Relaxed structures: P-3m1 Ti2O(0001) on Fddd TiGe2(010)

3 cells of Ti2O(0001) on 1 of TiGe2(010), with [01-10] along [100]; the film is strained by −1.2% and −1.8% in the plane and +1.1% along its normal. The learned potential PET-MAD placed the film on the substrate, for up to three pairs of terminations. DFT then relaxed up to 6 Å on each side of the interface, with the rest of the substrate held and the rest of the film rigid, and the same atoms of each slab alone.

The interface (12 Ge, 9 O and 24 Ti atoms), relaxed in r2SCAN+rVV10:
45
Lattice="5.0156 0 0 2.5078 4.3698 0 0 0 40.32" pbc="T T F"
Ge 3.773 2.191 6.919
Ti 0.006 0.001 7.633
Ge 1.263 2.184 8.13
Ge 5.019 4.365 8.741
Ti 3.761 2.184 9.688
Ge 0.002 0 10.361
Ge 6.267 2.185 11.002
Ti 2.507 0.002 11.726
Ge 3.762 2.185 12.459
Ge 0 0 13.189
Ti 1.283 2.171 14.025
Ge 2.531 0 14.635
Ge 3.822 2.203 15.303
Ti 7.482 4.341 15.948
Ge 1.49 2.03 16.906
Ti 4.036 2.101 17.951
Ge 5.446 4.215 18.313
Ge 2.921 4.314 18.552
Ti 1.661 2.08 19.987
Ti 4.135 0.702 20.61
Ti 4.199 3.484 20.597
Ti 2.415 0.673 22.713
Ti 2.419 3.494 22.689
Ti 5.015 2.087 22.753
O 0.772 0.608 24.06
O 3.294 2.093 24.053
O 5.794 3.569 24.056
Ti 4.123 0.634 25.37
Ti 1.615 2.091 25.372
Ti 4.122 3.547 25.37
Ti 2.442 0.634 27.595
Ti 4.95 2.091 27.595
Ti 2.442 3.547 27.595
O 0.772 0.635 28.913
O 3.28 2.091 28.913
O 5.788 3.548 28.913
Ti 4.115 0.632 30.2
Ti 1.607 2.088 30.2
Ti 4.115 3.545 30.2
Ti 2.429 0.63 32.551
Ti 4.937 2.087 32.551
Ti 2.429 3.544 32.551
O 0.752 0.631 33.457
O 3.26 2.087 33.457
O 5.768 3.544 33.457

The strained slab of P-3m1 Ti2O(0001) alone (9 O and 18 Ti atoms), relaxed in r2SCAN+rVV10:
27
Lattice="5.0156 0 0 2.5078 4.3698 0 0 0 26.88" pbc="T T F"
Ti 4.157 0.634 6.985
Ti 1.649 2.091 6.985
Ti 4.157 3.547 6.985
Ti 2.477 0.632 9.181
Ti 4.985 2.088 9.181
Ti 2.477 3.545 9.181
O 0.805 0.631 10.507
O 3.313 2.088 10.507
O 5.821 3.544 10.507
Ti 4.147 0.633 11.83
Ti 1.639 2.09 11.83
Ti 4.147 3.546 11.83
Ti 2.467 0.629 14.055
Ti 4.975 2.086 14.055
Ti 2.467 3.542 14.055
O 0.797 0.629 15.373
O 3.305 2.086 15.373
O 5.813 3.543 15.373
Ti 4.14 0.626 16.66
Ti 1.632 2.083 16.66
Ti 4.14 3.54 16.66
Ti 2.454 0.625 19.011
Ti 4.962 2.082 19.011
Ti 2.454 3.538 19.011
O 0.777 0.625 19.917
O 3.285 2.082 19.917
O 5.793 3.539 19.917
